Relaxed crystal structures

Cu3In3SiSe8 (P-4), relaxed in r2SCAN+rVV10:
{"group": "P-4", "cell": {"a": 5.762, "c": 10.981}, "sites": [["Cu", "1a", 0, 0, 0], ["Cu", "2g", 0, 0.5, 0.2668], ["In", "1c", 0.5, 0.5, 0], ["In", "2g", 0, 0.5, 0.7354], ["Si", "1b", 0, 0, 0.5], ["Se", "4h", 0.2212, 0.2524, 0.1327], ["Se", "4h", 0.2315, 0.7395, 0.3985]]}
